Relaxed structures: Fm-3m Pt(111) on P-3m1 CaZn2P2(0001)

9 cells of Pt(111) on 4 of CaZn2P2(0001), with [1-10] along [11-20]; the film is strained by −4.1% and −4.1% in the plane and +5.5% along its normal. The learned potential PET-MAD placed the film on the substrate, for up to three pairs of terminations. DFT then relaxed up to 6 Å on each side of the interface, with the rest of the substrate held and the rest of the film rigid, and the same atoms of each slab alone.

The interface (Ca16P32Pt54Zn32), relaxed in r2SCAN+rVV10:
134
Lattice="8.0074 0 0 -4.0037 6.9347 0 0 0 53.76" pbc="T T F"
Zn 2 1.157 7.309
Zn 6.004 1.157 7.309
Zn -0.002 4.624 7.309
Zn 4.002 4.624 7.309
P -0.003 2.312 7.665
P 4.001 2.312 7.665
P -2.005 5.779 7.665
P 1.999 5.779 7.665
Ca 4.003 0 9.577
Ca 8.007 0 9.577
Ca 2.001 3.467 9.577
Ca 6.005 3.467 9.577
P 2.002 1.155 11.348
P 6.005 1.155 11.348
P 0 4.622 11.348
P 4.003 4.622 11.348
Zn 0 2.312 12.044
Zn 4.004 2.312 12.044
Zn -2.002 5.779 12.044
Zn 2.002 5.779 12.044
Zn 2.002 1.156 13.852
Zn 6.006 1.156 13.852
Zn 0 4.623 13.852
Zn 4.004 4.623 13.852
P 0 2.312 14.557
P 4.004 2.312 14.557
P -2.002 5.779 14.557
P 2.002 5.779 14.557
Ca 0 0 16.343
Ca 4.004 0 16.343
Ca -2.002 3.467 16.343
Ca 2.002 3.467 16.343
P 2.002 1.156 18.13
P 6.006 1.156 18.13
P 0 4.623 18.13
P 4.004 4.623 18.13
Zn 0 2.312 18.834
Zn 4.004 2.312 18.834
Zn -2.002 5.779 18.834
Zn 2.002 5.779 18.834
Zn 2.002 1.156 20.642
Zn 6.006 1.156 20.642
Zn 0 4.623 20.642
Zn 4.004 4.623 20.642
P 0 2.312 21.347
P 4.004 2.312 21.347
P -2.002 5.779 21.347
P 2.002 5.779 21.347
Ca 0 0 23.134
Ca 4.004 0 23.134
Ca -2.002 3.467 23.134
Ca 2.002 3.467 23.134
P 2.002 1.156 24.92
P 6.006 1.156 24.92
P 0 4.623 24.92
P 4.004 4.623 24.92
Zn 0 2.312 25.625
Zn 4.004 2.312 25.625
Zn -2.002 5.779 25.625
Zn 2.002 5.779 25.625
Zn 2.002 1.156 27.432
Zn 6.006 1.156 27.432
Zn 0 4.623 27.432
Zn 4.004 4.623 27.432
P -0.002 2.307 28.129
P 4.011 2.306 28.131
P -1.995 5.78 28.147
P 2.002 5.784 28.131
Ca 4.016 0.012 29.935
Ca 2.015 3.479 29.874
Ca 5.981 3.478 29.932
Ca 3.998 6.914 29.929
P 2.021 1.099 31.686
P 3.945 4.59 31.701
P -0.036 4.679 31.701
P 6.088 1.216 31.869
Zn 0.107 2.383 31.981
Zn 1.96 5.832 32.223
Zn 4.012 2.239 32.26
Zn -2.092 5.713 32.434
Pt 3.05 4.075 33.899
Pt 1.678 1.687 33.984
Pt 0.288 4.094 34.009
Pt 6.885 1.681 34.114
Pt 4.312 6.352 34.516
Pt 5.645 4.041 34.612
Pt 1.65 6.336 34.683
Pt -1.017 6.371 34.704
Pt 4.291 1.751 34.755
Pt 1.805 3.33 36.242
Pt 0.428 1.032 36.624
Pt -0.878 3.295 36.691
Pt 3.088 5.583 36.934
Pt 3.034 1.01 37.035
Pt 5.788 0.991 36.967
Pt 4.39 3.299 37.031
Pt -2.276 5.609 37.033
Pt 0.422 5.567 36.97
Pt 0.547 2.503 39.015
Pt 4.557 0.186 39.349
Pt 7.227 0.205 39.28
Pt 5.912 2.5 39.304
Pt -0.775 4.788 39.31
Pt 1.87 4.793 39.26
Pt 1.863 0.197 39.35
Pt 3.19 2.503 39.351
Pt 4.536 4.809 39.352
Pt -0.672 1.693 41.694
Pt 1.997 1.693 41.694
Pt 4.666 1.693 41.694
Pt -2.006 4.005 41.694
Pt 0.663 4.005 41.694
Pt 3.332 4.005 41.694
Pt -3.341 6.316 41.694
Pt -0.672 6.316 41.694
Pt 1.997 6.316 41.694
Pt 0.662 0.917 44.078
Pt 3.331 0.917 44.078
Pt 6 0.917 44.078
Pt -0.672 3.229 44.078
Pt 1.997 3.229 44.078
Pt 4.666 3.229 44.078
Pt -2.007 5.54 44.078
Pt 0.662 5.54 44.078
Pt 3.331 5.54 44.078
Pt 1.994 0.149 46.514
Pt 4.663 0.149 46.514
Pt 7.332 0.149 46.514
Pt 0.659 2.46 46.514
Pt 3.328 2.46 46.514
Pt 5.997 2.46 46.514
Pt -0.675 4.772 46.514
Pt 1.994 4.772 46.514
Pt 4.663 4.772 46.514

The strained slab of Fm-3m Pt(111) alone (Pt54), relaxed in r2SCAN+rVV10:
54
Lattice="8.0074 0 0 -4.0037 6.9347 0 0 0 25.6" pbc="T T F"
Pt 1.424 1.643 6.602
Pt 4.093 1.643 6.602
Pt 6.762 1.643 6.602
Pt 0.09 3.955 6.602
Pt 2.759 3.955 6.602
Pt 5.428 3.955 6.602
Pt -1.245 6.266 6.602
Pt 1.424 6.266 6.602
Pt 4.093 6.266 6.602
Pt 1.532 1.72 9.195
Pt 4.201 1.72 9.195
Pt 6.87 1.72 9.195
Pt 0.197 4.031 9.195
Pt 2.866 4.031 9.195
Pt 5.536 4.031 9.195
Pt -1.137 6.343 9.195
Pt 1.532 6.343 9.195
Pt 4.201 6.343 9.195
Pt 2.27 0.631 11.605
Pt 4.939 0.631 11.605
Pt 7.608 0.631 11.605
Pt 0.935 2.943 11.605
Pt 3.604 2.943 11.605
Pt 6.274 2.943 11.605
Pt -0.399 5.255 11.605
Pt 2.27 5.255 11.605
Pt 4.939 5.255 11.605
Pt -0.868 1.873 14.019
Pt 1.801 1.873 14.019
Pt 4.471 1.873 14.019
Pt -2.202 4.185 14.019
Pt 0.467 4.185 14.019
Pt 3.136 4.185 14.019
Pt -3.537 6.496 14.019
Pt -0.868 6.496 14.019
Pt 1.801 6.496 14.019
Pt 0.466 1.098 16.403
Pt 3.135 1.098 16.403
Pt 5.805 1.098 16.403
Pt -0.868 3.409 16.403
Pt 1.801 3.409 16.403
Pt 4.47 3.409 16.403
Pt -2.203 5.721 16.403
Pt 0.466 5.721 16.403
Pt 3.135 5.721 16.403
Pt 1.798 0.329 18.839
Pt 4.467 0.329 18.839
Pt 7.136 0.329 18.839
Pt 0.463 2.641 18.839
Pt 3.132 2.641 18.839
Pt 5.801 2.641 18.839
Pt -0.871 4.952 18.839
Pt 1.798 4.952 18.839
Pt 4.467 4.952 18.839
